Relaxed crystal structures

Bi2Mo3O12 (P21/c), relaxed in r2SCAN:
{"group": "P2_1/c", "cell": {"a": 7.709, "b": 11.463, "c": 11.951, "beta": 114.61}, "sites": [["Bi", "4e", 0.09, 0.1294, 0.4181], ["Bi", "4e", 0.2634, 0.6329, 0.7562], ["Mo", "4e", 0.0435, 0.6139, 0.4191], ["Mo", "4e", 0.2601, 0.1321, 0.8006], ["Mo", "4e", 0.4241, 0.6501, 0.1073], ["O", "4e", 0.0444, 0.2087, 0.8007], ["O", "4e", 0.0606, 0.0542, 0.2394], ["O", "4e", 0.1276, 0.2108, 0.0783], ["O", "4e", 0.1345, 0.5493, 0.5777], ["O", "4e", 0.1564, 0.0584, 0.6603], ["O", "4e", 0.2219, 0.6962, 0.1489], ["O", "4e", 0.2319, 0.7043, 0.4328], ["O", "4e", 0.2962, 0.5606, 0.9791], ["O", "4e", 0.3035, 0.0289, 0.9111], ["O", "4e", 0.3754, 0.2069, 0.4284], ["O", "4e", 0.4568, 0.0503, 0.2799], ["O", "4e", 0.4881, 0.185, 0.7973]]}
